Relaxed structures: amorphous Ge34Se30Te26S10

A learned potential made each cell by melting and quenching, and DFT then relaxed it at 0 K.

A cell of the glass, with its volume free (34 Ge, 10 S, 30 Se and 26 Te atoms), relaxed in r2SCAN+rVV10:
100
Lattice="14.5379 0 0 0 14.5379 0 0 0 14.5379" pbc="T T T"
Ge 2.783 12.127 0.343
S 3.647 14.24 0.334
S 7.452 14.313 0.272
Se 6.813 7.049 0.471
Ge 1.386 7.233 0.768
Se 11.477 13.463 0.782
Se 0.636 4.941 0.955
Ge 4.342 10.226 1.014
Ge 13.748 13.896 1.339
Ge 10.297 8.254 1.389
Te 12.476 9.798 1.39
Ge 5.555 13.926 1.432
Te 8.604 3.587 1.46
Se 8.658 10.014 1.526
Se 0.654 11.947 1.456
Te 11.279 3.51 1.961
Se 1.808 8.587 2.714
Te 5.704 11.755 2.72
S 5.587 1.304 2.866
Ge 0.551 5.074 3.318
Ge 7.83 2.011 3.455
Se 9.871 7.172 3.451
Ge 11.572 5.514 3.658
Se 13.571 6.867 3.692
Se 13.627 14.495 3.693
S 5.283 7.664 3.818
Te 9.117 14.342 3.796
S 2.722 5.111 3.951
S 14.189 3.169 4.073
Ge 3.113 7.284 4.221
Se 2.694 13.832 4.153
Te 12.494 12.418 4.574
Ge 4.627 0.366 4.822
Te 8.047 10.2 5.049
Te -0.001 10.633 5.101
Se 10.59 0.829 5.62
Ge 5.822 9.005 5.555
Te 7.331 3.126 5.778
Se 4.021 10.549 5.797
Se 11.149 4.781 5.88
Se 6.356 13.771 5.966
Ge 13.28 3.743 6.111
Ge 1.728 0.369 6.227
Se 3.685 2.087 6.201
Se 2.128 7.925 6.269
Te 12.224 9.28 6.297
Se 0.488 4.974 7.006
Se 13.097 1.616 7.185
Ge 8.978 1.693 7.203
Ge 5.051 12.171 7.164
Se 6.088 7.622 7.432
Ge 8.51 10.604 7.568
Se 10.057 12.401 7.572
Ge 1.015 10.967 7.746
Ge 3.781 7.597 8.027
Ge 12.005 11.124 8.149
Te 2.836 13.128 8.192
Te 9.766 8.441 8.285
Se 13.826 12.601 8.408
S 9.896 3.222 8.548
Se 3.419 5.362 8.536
S 7.961 0.243 8.643
Ge 4.431 1.331 8.583
Se 6.523 11.265 8.812
S 14.371 7.871 9.012
Ge 11.858 2.311 9.107
Te 2.075 2.464 9.315
Te 6.201 3.395 9.405
Ge 0.217 5.576 9.362
Te 3.46 9.387 9.894
Se 11.627 0.175 10.18
Te 11.317 9.881 10.317
Ge 9.294 0.207 10.462
Te 12.852 4.063 10.631
Ge 1.164 8.39 10.708
Ge 4.277 4.835 10.858
Se 5.918 6.794 11.233
Te 1.711 0.571 11.284
Se 8.893 12.648 11.592
Se 5.44 0.127 11.672
Ge 6.68 2.207 11.68
Te 1.613 6.03 11.825
Te 13.038 11.695 12.037
Se 8.972 1.886 12.102
Te 2.32 11.828 12.306
S 9.031 8.825 12.497
Ge 0.418 10.009 12.49
Te 12.659 6.9 12.802
Se 9.32 5.158 12.931
Ge 6.973 13.265 12.869
Ge 6.965 5.693 13.01
Te 5.737 10.83 13.11
Te 1.64 2.301 13.457
Se 5.879 3.588 13.513
Ge 10.227 7.248 13.608
Te 3.349 7.419 13.705
Ge 11.115 11.412 14.018
Ge 7.555 9.145 14.136
Te 13.728 1.355 14.184
Ge 14.071 8.511 14.286

A cell of the glass, with its volume free (34 Ge, 10 S, 30 Se and 26 Te atoms), relaxed in r2SCAN+rVV10:
100
Lattice="14.5501 0 0 0 14.5501 0 0 0 14.5501" pbc="T T T"
Ge 5.543 9.767 0.116
Se 3.306 10.573 0.101
Se 1.086 4.91 0.176
Ge 6.747 3.059 0.265
Te 4.43 4.249 0.33
Te 9.064 12.964 0.288
Te 11.881 2.081 0.537
Se 8.805 4.207 0.499
Se 13.058 12.808 0.817
Se 4.202 14.075 0.75
Ge 0.58 7.14 0.888
S 5.75 7.712 0.897
Ge 12.919 10.522 1.371
Ge 4.247 11.966 1.792
Se 6.462 11.045 1.901
S 7.144 1.71 2.004
Ge 11.36 7.528 2.249
Se 2.378 7.757 2.418
Ge 5.176 0.811 2.483
Se 10.881 9.84 2.528
S 0.068 10.772 2.814
Se 13.65 6.968 2.962
Te 3.489 2.672 3.156
S 9.951 6.278 3.424
Se 0.212 0.462 3.649
Ge 0.654 8.808 3.644
Te 10.634 0.294 3.684
Se 3.092 11.583 3.831
Te 6.004 5.301 3.969
S 5.865 14.014 4.135
Se 12.899 3.837 4.243
Ge 7.097 7.76 4.537
Ge 2.307 0.919 4.623
Te 11.742 12.56 4.833
Se 1.951 5.34 5.019
Ge 3.822 13.524 4.966
Ge 11.188 5.268 5.127
Ge 11.57 2.111 5.288
Ge 4.205 5.988 5.613
Ge 13.78 13.985 5.59
Te 4.578 8.595 5.811
Se 1.031 8.952 5.892
Se 6.157 2.297 5.967
Se 9.796 3.543 5.993
Te 10.673 9.222 6.139
Ge 13.823 10.68 6.362
Se 7.817 6.92 6.801
Se 0.733 12.678 6.83
Se 2.304 1.613 6.903
Ge 1.881 3.934 6.948
Te 12.175 7.047 6.857
Se 12.887 1.117 7.009
Se 8.304 13.991 7.131
Ge 6.149 0.431 7.457
Te 4.247 13.205 7.494
Ge 6.38 8.491 7.758
Te 7.176 10.97 7.841
Ge 6.041 3.354 8.075
Te 3.999 5.089 8.174
Ge 9.591 10.126 8.383
Te 14.469 4.5 8.506
Te 13.56 9.545 8.843
Se 3.018 10.641 8.816
Se 7.817 4.608 8.962
S 10.436 1.637 9.113
Te 11.169 12.163 9.069
Ge 9.454 14.17 9.208
S 5.811 1.568 9.39
Te 1.582 8.635 9.476
S 5.459 7.786 9.684
Te 0.83 0.468 9.806
Te 9.563 8.071 10.084
Ge 8.964 2.943 10.202
Ge 0.738 2.947 10.471
Ge 7.164 8.113 11.11
Se 8.241 13.846 11.238
S 2.591 3.88 11.401
Te 14.122 6.703 11.386
Ge 3.197 10.931 11.356
Te 10.413 4.636 11.507
Se 3.891 13.368 11.741
Te 0.526 11.51 11.822
Se 12.181 14.255 11.92
Se 13.553 3.329 12.004
Ge 1.623 13.839 12.036
Ge 8.346 1.516 12.09
Te 6.817 10.406 12.425
Ge 1.619 5.616 12.482
Se 7.208 6.178 12.475
Se 3.266 7.398 12.583
Te 11.072 10.508 12.585
S 6.34 1.917 12.934
Ge 13.463 1.279 13.18
Ge 10.027 2.892 13.453
Ge 5.162 6.428 13.692
Ge 11.381 12.855 13.69
Te 13.499 8.88 13.764
Se 1.059 0.613 13.971
Te 11.543 6.853 14.31
Ge 9.054 10.283 14.48

A cell of the glass, with its volume free (34 Ge, 10 S, 30 Se and 26 Te atoms), relaxed in r2SCAN+rVV10:
100
Lattice="14.6036 0 0 0 14.6036 0 0 0 14.6036" pbc="T T T"
Te 10.098 9.455 0.181
Se 9.795 14.431 0.366
S 2.683 11.881 0.476
Se 5.983 10.215 1.06
Te 4.989 3.536 1.288
Te 14.176 9.729 1.642
Ge 6.1 12.472 1.844
Te 13.714 13.36 1.803
Ge 2.061 10.399 2.072
Te 3.618 1.286 2.279
Se 9.948 3.292 2.338
Se 3.262 8.302 2.254
Se 13.599 1.254 2.473
Te 12.183 6.865 2.559
Se 13.917 4.881 2.657
S 8.167 12.126 2.674
Ge 9 14.186 2.657
Se 8.034 6.832 2.818
Te 10.627 9.77 2.859
S 7.339 1.038 3.156
Ge 10.017 5.514 3.175
Ge 1.48 13.667 3.363
Ge 5.541 14.325 3.352
Ge 12.874 11.308 3.496
Se 2.508 11.506 4.06
Se 10.667 14.286 4.313
Ge 2.554 7.747 4.445
Se 0.145 8.131 4.604
Ge 0.208 5.537 4.739
S 2.487 5.542 4.713
Ge 14.054 1.468 4.814
Ge 3.013 0.895 5.153
Ge 8 6.801 5.191
Se 1.371 2.698 5.397
S 5.461 13.407 5.43
Se 9.782 5.275 5.55
Te 14.476 13.66 5.613
Te 12.02 2.734 5.814
Se 6.009 5.682 5.799
Se 8.01 9.102 5.813
S 4.731 2.234 6.041
Se 3.746 8.874 6.149
Ge 9.179 13.307 6.241
Te 11.793 8.041 6.635
Ge 5.982 0.552 6.768
Te 13.611 4.639 6.931
Ge 14.251 8.576 6.974
Se 8.261 0.871 7.158
Te 0.466 10.97 7.542
Te 2.272 14.045 7.613
Te 11.615 13.398 7.68
S 0.837 6.979 8.038
Ge 2.986 7.617 7.996
Ge 8.582 9.16 8.135
Ge 5.976 5.629 8.151
S 3.781 5.607 8.558
Se 7.496 11.264 8.63
Ge 11.01 9.309 8.914
Te 9.348 4.168 8.952
Te 4.848 14.376 9.062
Te 1.069 1.37 9.213
Se 7.039 7.48 9.412
Te 6.704 3.508 9.459
Ge 3.73 2.222 9.68
Se 3.54 9.078 9.802
Ge 1.463 10.225 9.778
Ge 11.695 13.451 10.247
Ge 8.932 6.201 10.475
Se 10.805 7.565 10.714
Se 14.201 9.075 10.673
Te 13.418 3.655 10.761
Ge 8.228 11.548 10.874
Te 1.877 12.494 11.123
S 1.587 5.885 11.23
Se 10.679 0.748 11.343
Te 10.734 11.326 11.503
Se 7.61 13.733 11.536
Ge 13.807 13.061 11.632
Te 4.225 1.495 12.233
Ge 0.729 7.714 12.235
Se 7.202 9.844 12.168
Ge 12.558 1.779 12.318
Ge 0.213 4.76 12.636
Te 4.297 5.981 12.603
Ge 8.286 5.403 12.773
Se 14.371 0.379 12.908
Te 8.279 2.81 13.079
Se 2.426 8.923 13.354
Ge 1.43 11.078 13.394
Ge 3.678 3.614 13.622
Se 13.742 6.673 13.615
Te 13.423 11.245 13.587
Ge 7.994 13.237 13.862
Se 10.259 5.905 14.047
Te 6.442 6.508 14.223
Se 1.347 3.553 14.315
Ge 7.896 10.756 14.29
S 12.238 2.638 14.364
Ge 10.221 3.608 14.59
Se 5.889 13.963 14.592

A cell of the glass, with its volume free (34 Ge, 10 S, 30 Se and 26 Te atoms), relaxed in r2SCAN+rVV10:
100
Lattice="14.5386 0 0 0 14.5386 0 0 0 14.5386" pbc="T T T"
Se 9.476 1.457 0.225
Ge 7.242 6.232 0.217
Te 13.34 6.534 0.196
Se 5.939 4.238 0.346
Se 1.062 14.255 0.514
Se 13.243 2.632 0.636
Te 5.682 0.492 0.762
Te 2.25 3.548 0.789
Ge 6.975 9.656 0.784
Ge 9.676 6.295 0.906
Se 9.392 8.9 1.218
Ge 4.775 12.623 1.314
Se 5.823 7.752 1.451
S 12.109 13.789 1.916
Ge 10.377 0.662 2.283
Ge 2.604 0.571 2.424
Se 6.486 11.317 2.373
Te 0.601 8.484 2.571
Se 3.175 12.77 3.046
Ge 13.968 10.852 3.147
S 8.784 13.854 3.075
Se 9.053 6.13 3.355
Se 7.225 2.644 3.671
Te 11.379 2.568 3.737
Te 14.513 4.779 3.711
Te 4.051 5.282 3.844
Te 0.185 0.642 3.993
Ge 9.187 3.891 4.2
Te 11.565 10.101 4.576
Ge 7.851 0.562 4.679
Ge 0.901 7.006 4.712
Te 11.511 6.977 5.122
Se 5.773 14.037 5.074
Ge 1.07 2.929 5.175
Te 3.683 2.885 5.226
Te 1.226 11.113 5.202
Se 11.735 12.762 5.281
Se 3.121 6.872 5.58
Se 8.233 11.314 6.003
Ge 0.842 13.572 6.026
S 7.522 7.327 6.165
Se 9.336 3.896 6.562
Se 9.145 0.623 6.7
Ge 13.331 10.351 6.685
Ge 9.863 12.869 6.674
Te 13.858 7.59 6.755
Ge 6.468 12.658 6.907
Ge 9.591 8.12 6.982
Te 2.917 0.15 7.114
Se 4.606 11.159 7.169
Se 0.071 3.184 7.308
Ge 7.853 5.577 7.458
Se 13.794 13.95 7.76
Ge 0.834 1.159 8.379
Se 5.976 4.808 8.593
S 5.654 1.398 8.688
Ge 11.841 5.344 8.655
Te 11.451 9.654 8.692
Se 0.808 10.558 8.815
Se 9.511 6.471 8.977
Ge 6.73 14.055 9.047
Se 2.226 6.75 9.199
Ge 7.455 2.831 9.259
Te 10.4 12.464 9.334
Te 7.464 9.319 9.404
Ge 5.272 10.67 9.397
Se 11.558 3.105 9.773
Ge 1.907 8.848 10.101
Te 8.896 0.119 10.393
Se 12.513 6.841 10.546
Te 13.404 10.729 10.488
Se 5.404 12.741 10.625
Ge 4.169 6.559 10.868
S 3.815 9.815 10.852
Te 0.88 1.52 11.022
Ge 8.667 11.002 10.988
Te 1.386 13.311 11.158
S 3.975 4.291 11.449
Se 7.334 2.598 11.806
S 10.232 9.532 11.87
S 0.452 4.552 12.05
Te 10.843 3.786 12.08
Te 7.089 6.691 12.187
Ge 12.961 5.463 12.374
Te 0.695 8.944 12.4
Ge 5.944 4.365 12.471
Ge 7.27 12.492 12.611
Se 12.305 14.345 12.616
Te 4.469 0.923 12.869
S 6.784 10.123 13.188
Te 2.853 7.418 13.447
Ge 2.677 13.655 13.364
Ge 11.599 1.803 13.745
Ge 0.676 1.953 13.881
Se 3.768 11.63 13.937
Ge 1.164 5.484 14.002
Ge 10.364 10.229 13.968
Se 12.653 10.788 14.403
S 9.495 12.271 14.355
Ge 11.662 12.963 14.447

A cell of the glass, with its volume free (34 Ge, 10 S, 30 Se and 26 Te atoms), relaxed in r2SCAN+rVV10:
100
Lattice="14.5797 0 0 0 14.5797 0 0 0 14.5797" pbc="T T T"
Se 9.636 5.173 0.125
Ge 14.188 8.033 0.201
Te 5.221 0.078 0.364
Te 2.252 3.947 0.419
Ge 10.134 7.696 0.449
Se 5.171 7.952 0.626
Te 13.654 10.469 0.635
Ge 0.768 13.715 0.961
Se 12.961 13.902 1.074
Ge 12.04 5.293 1.272
Se 6.655 3.523 1.783
Se 6.65 11.134 1.865
Te 2.421 9.761 2.027
S 1.528 0.975 2.077
Ge 8.703 4.611 2.247
Te 14.169 2.384 2.322
Ge 2.463 5.941 2.319
Te 14.47 6.887 2.492
Ge 1.613 12.155 2.694
Se 11.027 7.274 2.827
Ge 4.609 10.857 3.114
Se 7.977 0.123 3.21
Se 10.414 3.186 3.163
Ge 12.764 13.454 3.421
Te 8.528 6.895 3.477
Se 3.698 13.053 3.477
Te 10.812 11.736 3.581
Se 4.451 1.701 3.875
Ge 5.949 3.5 4.047
Te 1.606 4.34 4.327
Ge 2.822 8.227 4.443
Se 14.523 12.136 4.378
Te 12.787 1.277 4.483
Ge 8.999 1.813 4.521
S 5.282 5.568 4.503
Ge 9.104 13.283 4.757
Se 4.819 9.599 5.076
S 0.902 8.968 5.688
Se 7.561 3.202 5.757
Ge 3.533 5.089 5.867
Te 7.361 11.79 5.918
Se 10.088 0.43 6.148
Se 1.317 0.984 6.079
Ge 3.561 1.542 6.07
Te 9.199 9.617 6.067
Te 12.025 6.562 6.295
Te 13.61 4.353 6.539
Ge 2.016 13.268 6.889
S 4.079 3.358 7.26
Te 8.113 7.499 7.31
Te 13.269 10.449 7.291
Te 3.96 7.133 7.412
Se 4.489 14.283 7.351
Ge 1.662 8.306 7.647
Te 9.718 4.327 8.409
Ge 12.232 3.658 8.632
Ge 12.667 7.981 8.601
Te 11.233 11.845 8.646
Se 2.558 10.207 8.806
S 0.264 7.193 8.91
Se 6.168 4.911 9.209
Ge 0.473 11.206 9.169
Se 0.878 13.498 9.181
Se 7.058 1.222 9.292
Te 12.518 1.201 9.433
Ge 4.386 1.117 9.503
Se 8.456 8.043 9.834
Se 8.287 12.359 10.36
Ge 6.59 6.805 10.629
Ge 7.102 3.275 10.694
Te 2.47 4.545 10.722
Te 12.973 4.968 10.779
Se 4.698 13.438 10.863
Se 4.609 8.057 11.083
Se 14.097 10.25 11.123
Ge 12.102 11.509 11.061
Te 9.604 3.957 11.178
Ge 7.028 14.201 11.168
Ge 13.55 2.508 11.463
Te 1.611 2.132 11.64
Ge 10.341 1.215 12.089
S 5.652 2.684 12.303
S 10.694 10.213 12.323
Se 12.339 13.436 12.363
Ge 8.704 11.382 12.521
S 6.934 5.993 12.675
Te 1.409 7.881 12.929
S 7.492 9.556 12.964
Te 1.259 13.477 12.974
Ge 2.673 5.597 13.109
Ge 4.848 6.792 13.126
Ge 6.901 1.033 13.237
Ge 3.881 13.293 13.196
Se 12.245 2.142 13.41
Se 3.9 10.942 13.476
Se 12.289 6.826 13.847
Se 8.89 1.832 14.112
S 8.774 12.806 14.103
Ge 11.367 11.983 14.29
Ge 5.91 10.086 14.456

A cell of the glass, with its volume free (34 Ge, 10 S, 30 Se and 26 Te atoms), relaxed in r2SCAN+rVV10:
100
Lattice="14.4891 0 0 0 14.4891 0 0 0 14.4891" pbc="T T T"
Ge 6.043 8.151 0.019
Se 14.12 14.281 0.002
Ge 10.046 9.352 0.309
Ge 5.985 0.64 0.728
S 1.9 5.105 1.134
S 0.125 8.386 1.11
Ge 12.316 0.873 1.241
S 8.048 8.026 1.221
Ge 0.583 10.916 1.253
Te 8.254 1.629 1.548
Te 5.028 10.097 1.621
Se 9.189 11.382 1.592
Ge 12.896 7.075 1.705
Se 12.92 3.07 1.934
Se 12.772 11.652 1.97
Ge 2.844 13.512 2.117
Se 1.508 0.949 2.34
Ge 4.727 4.727 2.259
Ge 7.618 9.916 2.47
Ge 1.524 6.868 2.737
Se 11.069 8.31 2.667
Te 5.232 14.019 2.946
Te 7.425 3.834 3.072
S 5.233 6.875 3.068
Se 1.892 11.775 3.403
Se 13.834 5.835 3.469
Te 11.424 14.438 3.507
Ge 12.286 10.146 3.702
Ge 12.075 2.414 4.107
Ge 0.483 14.122 4.278
Ge 8.028 7.064 4.73
Se 7.331 9.507 4.728
Se 14.256 9.332 4.754
Te 2.881 4.764 5.011
Ge 4.575 6.778 5.191
Se 3.244 8.766 5.201
Se 10.811 11.191 5.21
Te 14.426 2.41 5.27
Te 6.52 2.715 5.42
Ge 8.936 1.337 5.474
Te 10.408 3.601 5.643
Se 10.3 7.267 5.917
Te 2.602 0.291 6.053
Se 6.515 12.928 6.18
Se 6.395 6.75 6.679
Ge 10.482 9.434 6.803
Se 13.446 12.78 6.848
Ge 14.03 10.429 6.878
Se 13.948 6.001 7.048
Te 4.208 12.274 7.071
Ge 1.744 5.406 7.255
Ge 3.112 9.009 7.523
Te 13.437 1.619 7.766
Ge 0.779 14.076 7.767
Se 9.28 0.607 7.89
Te 8.342 10.222 8.012
S 1.492 10.526 7.979
Ge 7.152 14.118 8.126
Se 5.709 1.496 8.63
S 2.146 3.6 8.551
Se 2.994 6.911 8.621
Te 12.382 9.349 8.592
Se 4.827 10.166 8.588
Te 9.156 6.062 8.765
Ge 0.077 3.646 9.405
Ge 7.792 2.73 9.481
Ge 13.743 6.067 9.512
S 6.832 12.849 9.914
Te 1.491 13.291 10.168
Te 9.4 9.01 10.272
Te 11.271 5.158 10.371
Se 5.821 7.77 10.632
Se 12.928 1.01 10.94
S 6.21 4.206 10.923
Ge 7.504 6.067 10.907
Ge 5.801 0.148 10.995
Te 2.765 0.89 11.303
Ge 2.453 7.897 11.479
Te 14.079 8.152 11.499
Se 7.986 1.242 11.612
Te 11.815 11.872 11.599
Te 0.276 2.516 11.854
Se 2.532 5.342 11.864
S 4.624 10.744 12.147
Ge 6.377 9.32 12.329
Ge 11.006 7.234 12.364
Te 8.64 10.715 12.363
Ge 12.415 14.075 12.835
Se 8.677 6.222 12.941
Ge 7.174 3.274 12.976
Te 13.157 10.138 13.324
Se 6.686 13.339 13.704
S 2.958 8.296 13.828
Te 4.643 2.397 13.886
Se 10.663 0.704 13.997
Ge 2.985 6.108 14.008
Ge 4.871 11.832 14.077
Se 2.84 13.006 14.253
Te 11.804 5.601 14.373
Se 5.436 5.734 14.451
